Relaxed structures from a DFT study of these cases:
- an O vacancy near the interface of amorphous Al2O3 on amorphous InGaZn4O7
- an O vacancy with added S near the interface of amorphous Al2O3 on amorphous InGaZn4O7

They can include metastable forms and reference structures, such as a clean host or a free molecule. Learned potentials proposed many of the starting structures, and made any amorphous part.

A periodic cell (Al52Ga11In11O154SZn44, charge +1, net moment 1 μB), relaxed in r2SCAN:
273
Lattice="11 0 0 0 11 0 0 0 25.5228" pbc="T T T"
Al 3.666 1.387 0.041
Zn 3.631 4.437 0.038
Zn 0.593 1.359 0.209
O 5.587 3.952 0.155
O 8.587 7.754 0.16
Al 10.728 4.596 0.36
Zn 2.267 7.01 0.416
Zn 10.541 7.905 0.425
Zn 5.122 8.651 0.395
Ga 6.682 0.515 0.522
O 7.039 9.745 0.598
In 7.581 5.81 0.659
O 3.245 8.872 0.804
Zn 8.65 2.328 1.425
O 3.021 5.609 1.439
O 6.039 7.202 1.425
O 3.984 1.903 1.698
O 10.443 1.558 1.813
O 6.906 1.382 2.127
O 7.768 3.993 2.058
O 10.873 4.478 2.144
O 0.905 7.605 2.06
In 7.769 8.442 2.128
In 5.718 3.196 2.272
Zn 4.496 6.512 2.378
O 8.738 6.597 2.548
Zn 1.381 5.693 2.58
Zn 2.379 8.898 2.649
Zn 10.721 10.895 2.781
Ga 3.07 0.954 3.028
O 9.556 9.35 2.967
O 1.685 10.687 3.013
Zn 0.343 2.779 3.16
O 4.897 4.863 3.322
Zn 10.5 7.654 3.479
In 8.944 4.819 3.638
O 3.812 7.887 3.615
O 6.973 9.557 3.673
O 4.437 10.95 3.746
Zn 6.359 0.575 3.813
O 2.166 2.423 3.788
O 5.435 2.457 4.414
Zn 5.241 8.983 4.416
O 1.94 5.456 4.45
In 3.424 3.849 4.644
Ga 8.682 9.993 4.624
O 10.185 3.353 4.695
O 10.304 0.154 4.783
Zn 5.745 5.78 4.821
O 0.971 8.38 4.773
O 9.942 6.334 5.049
Zn 2.629 7.266 5.064
Zn 1.087 10.346 5.145
O 7.559 5.016 5.273
O 7.679 0.417 5.355
Zn 4.38 0.652 5.596
O 6.368 7.402 5.571
Zn 9.433 1.609 5.835
In 0.35 4.835 5.755
Ga 8.139 6.864 5.938
O 8.925 8.655 5.885
O 2.518 0.329 6.081
In 6.451 3.264 6.146
O 4.661 4.666 6.072
O 4.971 9.775 6.191
In 10.813 7.992 6.523
O 1.828 3.615 6.659
O 3.292 7.68 6.825
Zn 1.524 1.688 6.895
Zn 6.635 10.722 6.864
O 5.463 1.435 7.071
O 8.205 2.483 7.105
Zn 5.38 8.113 7.208
Zn 2.982 9.638 7.208
O 0.901 9.527 7.343
O 10.724 1.517 7.524
O 0.521 6.209 7.458
O 8.618 6.798 7.791
Zn 4.633 5.085 7.944
O 6.184 3.969 8.24
Zn 2.297 6.845 8.206
O 6.718 9.486 8.355
Zn 0.042 10.827 8.438
Zn 4.188 1.176 8.511
Zn 9.692 2.871 8.462
Ga 1.908 3.834 8.515
O 5.552 6.715 8.542
Zn 6.931 2.211 8.641
Zn 7.234 5.567 8.77
O 2.553 2.136 8.892
Zn 10.186 5.74 8.914
O 3.835 10.279 8.872
O 3.057 5.146 9.075
In 8.254 8.381 9.239
O 8.752 4.431 9.288
O 0.357 4.026 9.459
O 9.517 10.064 9.527
O 5.694 1.277 9.879
O 2.197 7.691 9.896
Zn 5.614 10.143 9.942
O 8.537 1.955 10.054
O 1.121 10.953 10.104
O 10.227 7.089 10.37
Zn 5.44 7.266 10.365
Ga 8.479 0.226 10.616
O 7.421 6.931 10.561
In 2.781 9.569 10.57
In 2.043 1.674 10.916
Ga 8.348 3.635 10.935
Zn 3.33 5.194 11.036
Ga 0.91 7.23 11.093
O 7.218 10.036 11.11
Zn 10.803 10.007 11.148
O 4.686 8.819 11.22
Ga 5.407 2.327 11.332
O 3.71 3.193 11.408
O 6.582 3.764 11.442
Zn 0.287 4.34 11.449
O 3.3 0.232 11.744
O 9.446 4.764 11.904
O 4.773 6.125 11.917
Zn 8.887 6.754 11.878
O 1.604 5.738 12.018
O 0.501 2.501 12.081
O 0.9 8.786 12.065
O 9.53 0.073 12.16
Zn 6.364 5.369 12.531
O 5.59 1.277 12.907
Zn 7.575 9.573 12.921
Ga 10.056 1.63 12.983
Zn 4.719 7.875 12.977
O 8.412 2.494 13.141
Al 3.979 0.509 13.319
Zn 3.842 3.435 13.348
O 8.901 8.176 13.324
Zn 10.814 8.578 13.722
Zn 9.043 4.432 13.827
O 7.716 5.811 13.772
O 2.99 7.592 13.826
O 3.012 1.776 13.961
Al 1.93 6.162 13.957
O 6.318 8.408 14.107
Ga 7.043 1.734 14.173
Zn 1.313 2.67 14.193
O 2.566 4.519 14.222
O 0.296 6.784 14.27
O 0.006 1.177 14.417
O 4.167 10.063 14.372
O 10.66 3.879 14.511
O 7.168 10.824 14.569
S 5.647 3.577 14.809
Al 7.843 7.367 14.761
O 1.167 9.644 14.821
Al 2.795 8.957 14.918
Al 5.766 9.798 15.251
Al 0.268 10.966 15.591
O 4.51 3.017 15.925
O 7.847 1.796 15.95
O 4.372 5.633 15.954
Al 0.185 6.822 16.05
O 9.283 7.664 15.951
O 9.632 10.339 16.043
Al 2.895 4.492 16.063
O 1.899 6.111 16.07
Al 8.03 0.056 16.199
Al 10.847 3.889 16.219
O 6.867 6.758 16.155
O 1.541 3.244 16.267
O 5.346 0.18 16.597
Al 6.009 5.319 16.567
O 3.258 8.462 16.551
O 6.729 9.192 16.686
O 10.339 5.481 16.82
O 0.893 0.563 17.041
O 7.524 4.39 17.074
O 0.455 8.267 17.148
Al 9.807 8.914 17.077
Al 4.886 1.775 17.172
O 9.884 2.987 17.315
Al 3.47 6.519 17.285
Al 1.633 1.998 17.547
Al 8.031 2.646 17.542
Al 8.804 5.461 17.705
Al 6.602 7.642 17.745
O 3.319 1.579 17.944
O 3.149 4.707 17.871
Al 2.041 8.718 17.866
O 7.723 0.104 17.954
Al 6.103 10.347 18.067
O 6.168 2.523 18.154
O 5.281 6.368 18.172
O 7.905 6.727 18.579
O 2.64 7.274 18.653
O 9.505 9.463 18.732
O 1.145 2.965 18.933
O 2.317 10.116 18.859
O 5.801 8.816 18.956
O 8.813 1.99 19.157
Al 10.25 3.119 19.173
O 9.272 4.654 19.244
Al 8.978 0.21 19.323
Al 3.391 0.438 19.316
O 5.162 0.248 19.383
Al 2.578 4.209 19.448
Al 5.806 3.154 19.755
O 1.227 5.33 20.047
Al 5.282 5.985 19.972
O 3.998 3.131 20.092
O 6.539 4.748 20.062
O 0.812 8.451 20.124
Al 10.08 8.553 20.114
Al 8.231 5.695 20.241
O 10.729 0.3 20.284
Al 2.114 6.997 20.333
Al 1.25 10.189 20.446
O 9.404 7.05 20.524
O 3.67 5.638 20.574
Al 5.032 8.698 20.576
O 7.802 10.811 20.624
O 2.485 0.491 20.826
Al 6.183 0.415 20.989
O 10.62 3.062 20.984
O 3.326 8.402 21.001
O 5.915 7.222 21.098
O 5.97 2.146 21.181
Al 0.662 4.409 21.424
Al 10.806 1.461 21.712
O 9.624 9.24 21.697
O 5.333 10.014 21.671
Al 4.274 2.687 21.862
O 2.284 3.787 22.033
O 8.417 5.612 22.084
O 1.896 6.657 22.133
Al 9.097 7.346 22.244
Al 8.465 10.495 22.279
O 1.013 10.109 22.381
Al 3.366 5.38 22.492
Al 2.403 0.361 22.624
O 9.288 1.153 22.553
O 4.026 1.179 22.77
O 4.779 4.141 22.796
Al 3.016 8.111 22.769
O 6.868 0.369 22.982
O 1.128 1.66 22.965
O 10.861 4.848 22.96
O 7.67 8.03 22.969
O 4.279 6.881 23.111
Al 6.033 7.269 23.06
O 10.502 7.527 23.317
O 7.613 3.419 23.387
Al 9.031 4.603 23.355
Al 10.676 9.35 23.408
Al 5.103 10.581 23.415
O 3.308 9.877 23.509
Al 7.941 1.701 23.56
Al 0.892 6.377 23.675
Al 1.713 3.308 23.787
O 9.009 9.977 23.943
Al 6.101 4.268 23.982
O 2.351 5.126 24.075
O 5.797 8.896 24.107
O 6.586 5.936 24.182
O 1.999 7.885 24.241
Al 7.734 8.913 24.578
O 3.109 2.779 24.737
Al 2.17 9.598 25.038
O 5.089 0.435 25.094
O 0.468 3.194 25.117
O 9.123 4.745 25.132
O 0.35 9.561 25.112
O 8.036 1.504 25.28
O 0.395 6.154 25.429
O 2.221 0.362 25.485

A periodic cell (Al52Ga11In11O154SZn44), relaxed in r2SCAN:
273
Lattice="11 0 0 0 11 0 0 0 25.5228" pbc="T T T"
Al 3.619 1.368 0.059
Zn 3.57 4.413 0.063
Zn 0.539 1.326 0.21
O 5.524 3.913 0.186
O 8.545 7.752 0.185
Al 10.674 4.583 0.37
Zn 2.233 6.987 0.406
Zn 10.501 7.911 0.446
Zn 5.079 8.648 0.407
Ga 6.646 0.51 0.526
O 6.998 9.739 0.603
In 7.543 5.813 0.68
O 3.202 8.855 0.811
Zn 8.613 2.32 1.439
O 6.002 7.199 1.448
O 2.98 5.607 1.453
O 3.945 1.889 1.714
O 10.409 1.554 1.839
O 6.874 1.376 2.132
O 7.741 3.992 2.079
O 0.863 7.603 2.08
In 7.735 8.446 2.136
O 10.836 4.472 2.158
In 5.683 3.192 2.289
Zn 4.451 6.515 2.394
Zn 1.339 5.699 2.586
O 8.705 6.603 2.582
Zn 2.338 8.899 2.646
Zn 10.702 10.888 2.803
Ga 3.031 0.948 3.045
O 9.523 9.354 2.962
O 1.653 10.682 3.021
Zn 0.324 2.769 3.167
O 4.851 4.87 3.331
Zn 10.457 7.659 3.508
O 3.774 7.902 3.618
In 8.929 4.813 3.65
O 6.938 9.573 3.666
Zn 6.314 0.604 3.838
O 2.147 2.43 3.799
O 4.402 10.966 3.772
O 5.456 2.49 4.391
O 1.929 5.457 4.444
Zn 5.222 8.976 4.418
Ga 8.638 9.996 4.619
O 10.18 3.352 4.703
In 3.404 3.84 4.68
O 10.266 0.144 4.789
Zn 5.72 5.754 4.833
O 0.9 8.344 4.807
O 9.932 6.291 5.064
Zn 2.585 7.286 5.065
Zn 1.001 10.292 5.224
O 7.543 5.007 5.273
O 7.657 0.43 5.35
Zn 4.312 0.59 5.637
O 6.344 7.387 5.553
In 0.359 4.813 5.747
O 8.897 8.626 5.835
Zn 9.419 1.583 5.877
Ga 8.104 6.839 5.937
O 2.461 0.261 6.092
O 4.647 4.654 6.093
In 6.452 3.234 6.173
O 5.002 9.78 6.182
O 1.843 3.59 6.612
In 10.744 7.929 6.581
O 3.27 7.715 6.806
Zn 6.612 10.803 6.889
O 5.405 1.467 7.014
Zn 1.542 1.651 6.951
O 8.201 2.469 7.126
Zn 5.347 8.155 7.196
O 0.825 9.498 7.338
Zn 2.906 9.633 7.317
O 0.569 6.155 7.431
O 10.721 1.492 7.509
O 8.701 6.836 7.761
Zn 4.708 5.128 7.968
O 6.266 4.035 8.199
Zn 2.352 6.787 8.19
O 6.673 9.597 8.387
Zn 9.728 2.841 8.495
Ga 2.02 3.82 8.478
O 5.628 6.774 8.5
Zn 0.04 10.821 8.491
Zn 4.275 1.188 8.556
O 2.569 2.077 8.76
Zn 7.011 2.354 8.805
Zn 7.317 5.548 8.911
Zn 10.272 5.691 8.941
O 3.842 10.311 8.898
O 3.13 5.124 9.074
In 8.19 8.441 9.132
O 0.461 3.951 9.419
O 8.862 4.414 9.359
O 9.514 10.009 9.497
O 2.461 7.664 9.85
O 5.723 1.345 9.919
O 8.622 1.952 10.009
Zn 5.695 10.267 10.081
O 1.12 10.926 10.1
O 10.534 7.079 10.269
Zn 5.353 7.363 10.28
O 7.489 6.96 10.47
In 2.809 9.599 10.625
Ga 8.608 0.251 10.668
In 2.123 1.663 10.831
Ga 8.504 3.577 11.114
Ga 1.194 7.165 11.058
Zn 10.777 9.705 11.138
O 6.673 3.853 11.188
Zn 3.512 5.028 11.199
O 4.755 8.917 11.246
O 7.298 10.155 11.224
O 3.689 3.124 11.271
Ga 5.427 2.441 11.407
Zn 0.434 4.374 11.354
Zn 9.057 6.989 11.679
O 4.897 6.208 11.815
O 3.122 0.214 11.913
O 9.646 4.899 11.87
O 9.897 0.201 11.971
O 1.229 8.741 11.99
O 1.754 5.695 12.079
O 0.812 2.644 12.172
Zn 6.637 5.565 12.319
O 9.469 8.666 12.595
Ga 10.349 1.68 12.842
O 8.678 2.457 12.752
O 5.386 1.472 12.961
Zn 4.752 7.876 12.969
Zn 7.787 9.599 13.027
Al 3.986 0.467 13.384
O 8.075 6.433 13.509
Zn 0.07 8.627 13.639
Zn 9.751 5.504 13.741
O 3.029 7.529 13.879
Al 2.077 6.043 14.032
O 6.333 8.347 14.11
Zn 1.656 2.658 14.151
Zn 4.483 2.954 14.194
S 6.368 4.207 14.154
O 2.766 4.374 14.249
O 0.272 6.674 14.247
O 4.23 9.959 14.341
O 0.115 1.388 14.441
O 3.16 1.543 14.464
Ga 8.221 3.011 14.463
O 7.284 10.608 14.643
O 9.867 3.877 14.733
O 1.256 9.686 14.784
Al 2.867 8.927 14.943
Al 7.585 7.355 14.966
Al 5.806 9.801 15.247
Al 0.384 0.06 15.526
O 9.076 7.864 15.84
O 7.984 1.918 15.921
Al 8.149 0.197 16.018
O 4.349 5.751 16.05
O 1.857 6.033 15.987
O 9.753 10.463 15.981
Al 2.998 4.455 16.14
Al 0.24 6.772 16.088
O 1.432 3.321 16.238
O 4.604 3.298 16.23
Al 10.725 3.892 16.262
Al 5.903 4.91 16.271
O 6.871 6.457 16.301
O 5.356 0.212 16.563
O 3.176 8.442 16.601
O 6.326 8.934 16.724
O 10.198 5.543 16.802
O 0.947 0.587 17.023
Al 9.759 9.002 16.978
Al 4.857 1.81 17.143
O 7.44 4.218 17.098
O 0.375 8.264 17.065
O 9.888 2.949 17.398
Al 3.492 6.524 17.428
Al 1.617 2.052 17.528
Al 7.997 2.572 17.644
Al 8.602 5.432 17.671
O 7.742 0.001 17.77
Al 6.43 7.51 17.839
O 3.046 4.748 17.941
Al 1.945 8.707 17.855
O 3.287 1.584 17.957
Al 6.067 10.271 17.988
O 6.185 2.366 18.252
O 5.042 6.543 18.441
O 7.774 6.647 18.663
O 2.428 7.24 18.655
O 9.5 9.432 18.695
O 2.214 10.087 18.868
O 1.117 2.952 18.965
O 5.951 8.848 19.106
O 8.79 1.905 19.183
Al 10.21 3.095 19.201
O 9.164 4.598 19.22
Al 8.934 0.136 19.276
O 5.08 0.17 19.34
Al 3.318 0.403 19.28
Al 2.506 4.197 19.503
Al 5.743 3.114 19.77
O 3.942 3.12 20.134
O 6.445 4.708 20.114
O 1.134 5.311 20.096
Al 5.188 5.95 20.104
Al 10.011 8.513 20.1
Al 8.164 5.656 20.242
O 0.738 8.431 20.182
O 10.681 0.265 20.297
Al 2.019 6.981 20.362
O 9.365 7 20.531
Al 1.187 10.166 20.456
Al 5.025 8.666 20.604
O 7.746 10.797 20.592
O 3.564 5.6 20.659
O 2.45 0.45 20.832
Al 6.098 0.355 20.874
O 10.555 3.038 21.009
O 3.3 8.357 21.013
O 5.901 2.075 21.19
O 5.848 7.18 21.214
Al 0.579 4.391 21.464
Al 10.749 1.427 21.716
O 9.529 9.206 21.682
O 5.285 10.01 21.688
Al 4.245 2.644 21.882
O 2.19 3.773 22.078
O 8.346 5.587 22.094
O 1.823 6.653 22.17
Al 9.033 7.327 22.242
Al 8.394 10.486 22.266
O 0.95 10.09 22.398
Al 3.282 5.351 22.537
Al 2.352 0.333 22.625
O 9.229 1.133 22.552
O 3.959 1.164 22.817
O 4.711 4.102 22.836
Al 2.966 8.085 22.784
O 6.836 0.325 23.04
O 1.068 1.626 22.984
O 10.778 4.84 22.995
O 7.62 7.981 23.02
Al 5.967 7.239 23.109
O 4.204 6.844 23.187
O 10.433 7.518 23.332
O 7.549 3.391 23.414
Al 8.954 4.592 23.375
Al 10.616 9.335 23.414
Al 5.068 10.581 23.418
O 3.256 9.857 23.52
Al 7.894 1.672 23.574
Al 0.816 6.371 23.695
Al 1.646 3.276 23.808
O 8.964 9.961 23.937
Al 6.038 4.235 24.015
O 2.273 5.107 24.117
O 5.742 8.879 24.124
O 6.528 5.9 24.229
O 1.93 7.881 24.26
Al 7.691 8.905 24.584
O 3.032 2.76 24.778
Al 2.119 9.585 25.045
O 5.046 0.423 25.115
O 0.393 3.167 25.134
O 0.295 9.564 25.127
O 9.063 4.731 25.156
O 8.016 1.492 25.299
O 2.177 0.34 25.52
O 0.331 6.149 25.454

A periodic cell (Al52Ga11In11O154SZn44), relaxed in r2SCAN:
273
Lattice="11 0 0 0 11 0 0 0 25.5228" pbc="T T T"
Al 3.608 1.359 0.054
Zn 3.555 4.404 0.053
Zn 0.535 1.327 0.21
O 5.513 3.909 0.177
O 8.538 7.742 0.178
Al 10.666 4.578 0.363
Zn 2.223 6.979 0.404
Zn 5.071 8.64 0.399
Ga 6.635 0.501 0.52
Zn 10.495 7.903 0.45
O 6.986 9.729 0.597
In 7.537 5.805 0.668
O 3.194 8.848 0.808
Zn 8.61 2.308 1.435
O 6 7.191 1.439
O 2.975 5.598 1.45
O 3.941 1.881 1.71
O 10.41 1.553 1.842
O 6.865 1.37 2.125
O 7.748 3.987 2.075
O 0.863 7.597 2.089
In 7.737 8.441 2.127
O 10.835 4.468 2.153
In 5.687 3.193 2.276
Zn 4.447 6.513 2.386
Zn 1.337 5.695 2.593
O 8.709 6.604 2.581
Zn 2.343 8.893 2.65
Zn 10.718 10.887 2.804
O 9.529 9.361 2.947
O 1.663 10.677 3.033
Ga 3.037 0.946 3.05
Zn 0.33 2.768 3.167
O 4.866 4.874 3.324
Zn 10.464 7.671 3.526
In 8.946 4.814 3.645
O 3.782 7.897 3.624
O 6.938 9.57 3.654
Zn 6.311 0.601 3.835
O 2.153 2.427 3.808
O 4.402 10.967 3.791
O 5.455 2.497 4.385
O 1.942 5.447 4.45
Zn 5.239 8.961 4.43
Ga 8.642 10.003 4.599
O 10.199 3.352 4.71
In 3.426 3.837 4.666
O 10.279 0.148 4.791
Zn 5.732 5.762 4.829
O 0.916 8.349 4.828
O 9.957 6.281 5.063
Zn 2.596 7.28 5.076
O 7.66 0.429 5.338
O 7.557 5.016 5.267
Zn 1.005 10.295 5.253
O 6.357 7.389 5.565
Zn 4.318 0.57 5.656
In 0.379 4.806 5.762
O 8.923 8.623 5.787
Zn 9.442 1.579 5.878
Ga 8.125 6.851 5.929
O 2.468 0.263 6.14
O 4.648 4.667 6.086
In 6.46 3.241 6.154
O 5.027 9.77 6.192
In 10.748 7.92 6.598
O 1.858 3.584 6.661
O 3.29 7.703 6.818
Zn 6.635 10.797 6.891
O 5.414 1.464 7.024
Zn 1.556 1.658 6.996
O 8.214 2.467 7.098
Zn 5.384 8.158 7.224
Zn 2.905 9.607 7.331
O 0.6 6.151 7.444
O 0.819 9.499 7.364
O 10.739 1.491 7.546
O 8.764 6.893 7.746
Zn 4.719 5.129 7.962
O 6.279 4.037 8.173
Zn 2.371 6.792 8.212
O 6.742 9.59 8.392
Zn 4.244 1.172 8.544
Zn 9.728 2.86 8.485
Ga 2.008 3.836 8.522
O 5.647 6.762 8.515
Zn 0.073 10.822 8.548
Zn 7.006 2.337 8.751
O 2.598 2.122 8.895
Zn 7.332 5.581 8.88
O 3.881 10.286 8.884
Zn 10.288 5.701 8.96
O 3.161 5.118 9.115
In 8.307 8.489 9.169
O 8.853 4.439 9.309
O 0.453 3.989 9.451
O 9.569 10.078 9.6
O 5.704 1.363 9.89
O 2.432 7.693 9.857
O 8.597 1.984 9.982
Zn 5.736 10.27 10.058
O 1.188 10.934 10.147
O 10.494 7.088 10.298
Zn 5.493 7.366 10.321
O 7.538 7.021 10.459
In 2.866 9.61 10.635
Ga 8.665 0.334 10.764
In 2.086 1.679 10.942
Ga 8.472 3.576 11.068
O 6.651 3.878 11.137
Ga 1.152 7.232 11.066
Zn 3.499 5.128 11.162
O 7.304 10.257 11.242
O 4.804 8.911 11.251
Zn 10.837 9.901 11.308
Ga 5.473 2.442 11.357
Zn 0.427 4.404 11.409
O 3.769 3.196 11.557
Zn 9.055 6.971 11.742
O 3.354 0.295 11.82
O 9.59 4.85 11.849
O 4.946 6.213 11.842
O 1.252 8.795 12.025
O 9.947 0.417 12.053
O 1.748 5.75 12.054
O 0.777 2.674 12.199
Zn 6.613 5.452 12.425
O 9.45 8.709 12.607
O 8.451 2.411 12.785
O 5.685 1.334 12.911
Zn 4.741 7.868 12.966
Zn 7.739 9.555 12.979
Ga 10.221 1.944 13.097
Al 4.106 0.517 13.363
O 8.065 6.352 13.54
Zn 4.128 3.391 13.674
Zn 0.048 8.604 13.657
Zn 9.614 5.237 13.795
O 3.029 7.532 13.883
Ga 7.145 1.934 14.036
S 6.209 4.041 14.149
Al 1.98 6.093 14.053
O 6.394 8.413 14.091
Zn 1.574 2.623 14.222
O 0.193 6.68 14.194
O 3.287 1.728 14.256
O 2.627 4.438 14.264
O 4.223 9.995 14.337
O 0.206 1.201 14.411
O 10.452 3.683 14.404
O 7.222 10.796 14.564
O 1.242 9.612 14.848
Al 7.572 7.319 14.967
Al 2.867 8.916 14.954
Al 5.793 9.832 15.244
Al 0.349 10.969 15.573
O 7.863 1.877 15.823
O 9.057 7.798 15.861
O 4.271 5.758 16.023
O 1.767 6.05 15.989
Al 0.125 6.747 16.029
O 9.694 10.387 15.975
Al 8.137 0.177 16.058
Al 10.732 3.783 16.116
Al 2.957 4.436 16.157
O 6.759 6.429 16.23
O 1.466 3.247 16.271
O 4.551 3.341 16.311
Al 5.796 4.842 16.257
O 5.336 0.205 16.549
O 10.081 5.427 16.587
O 3.176 8.447 16.613
O 6.402 8.96 16.68
Al 9.71 8.947 17.011
O 0.873 0.539 17.071
Al 4.818 1.825 17.125
O 7.357 4.204 17.085
O 0.316 8.203 17.088
O 9.838 2.916 17.292
Al 3.452 6.516 17.424
Al 7.949 2.561 17.544
Al 1.591 1.998 17.554
Al 8.57 5.375 17.595
Al 6.404 7.48 17.783
Al 1.902 8.681 17.841
O 7.723 10.995 17.783
O 3.261 1.523 17.948
O 2.982 4.774 17.947
Al 6.054 10.269 17.988
O 6.166 2.314 18.237
O 5.024 6.515 18.414
O 7.776 6.632 18.574
O 2.414 7.244 18.663
O 9.472 9.437 18.703
O 2.182 10.056 18.866
O 1.081 2.936 18.959
O 8.773 1.912 19.12
Al 10.184 3.088 19.136
O 5.911 8.817 19.052
O 9.178 4.607 19.151
O 5.065 0.134 19.347
Al 8.925 0.15 19.275
Al 3.305 0.354 19.274
Al 2.481 4.196 19.5
Al 5.737 3.102 19.737
O 3.931 3.119 20.108
O 6.444 4.701 20.079
O 1.111 5.309 20.096
Al 5.174 5.937 20.081
Al 9.988 8.518 20.101
Al 8.159 5.647 20.182
O 0.71 8.417 20.193
O 10.659 0.26 20.293
Al 2.001 6.976 20.36
O 9.307 7.016 20.498
Al 1.166 10.152 20.454
Al 5.01 8.656 20.578
O 7.736 10.803 20.587
O 3.553 5.594 20.65
O 2.433 0.432 20.821
Al 6.086 0.351 20.879
O 10.512 3.036 20.976
O 3.287 8.355 21.006
O 5.888 2.074 21.168
O 5.837 7.171 21.189
Al 0.551 4.37 21.447
Al 10.727 1.435 21.699
O 9.514 9.203 21.683
O 5.286 9.988 21.68
Al 4.233 2.639 21.857
O 2.174 3.764 22.059
O 8.354 5.56 22.055
O 1.817 6.649 22.167
Al 9.013 7.305 22.223
Al 8.383 10.485 22.26
O 0.938 10.079 22.396
O 9.216 1.13 22.55
Al 3.269 5.345 22.522
Al 2.336 0.327 22.613
O 3.948 1.156 22.793
O 4.697 4.092 22.822
Al 2.957 8.079 22.777
O 6.819 0.326 23.026
O 1.051 1.624 22.964
O 10.773 4.819 22.989
O 7.61 7.96 23.012
Al 5.956 7.229 23.09
O 4.196 6.835 23.174
O 10.42 7.5 23.31
O 7.535 3.384 23.407
Al 8.942 4.581 23.358
Al 10.599 9.32 23.403
Al 5.055 10.57 23.407
O 3.246 9.852 23.515
Al 7.88 1.667 23.57
Al 0.807 6.361 23.685
Al 1.633 3.27 23.794
O 8.946 9.953 23.931
Al 6.024 4.227 24.003
O 2.264 5.095 24.105
O 5.735 8.87 24.115
O 6.521 5.889 24.211
O 1.924 7.87 24.256
Al 7.678 8.891 24.575
O 3.018 2.748 24.768
Al 2.107 9.575 25.038
O 5.035 0.417 25.105
O 0.386 3.162 25.129
O 9.056 4.725 25.143
O 0.282 9.546 25.118
O 8.006 1.484 25.294
O 0.324 6.145 25.449
O 2.164 0.33 25.517
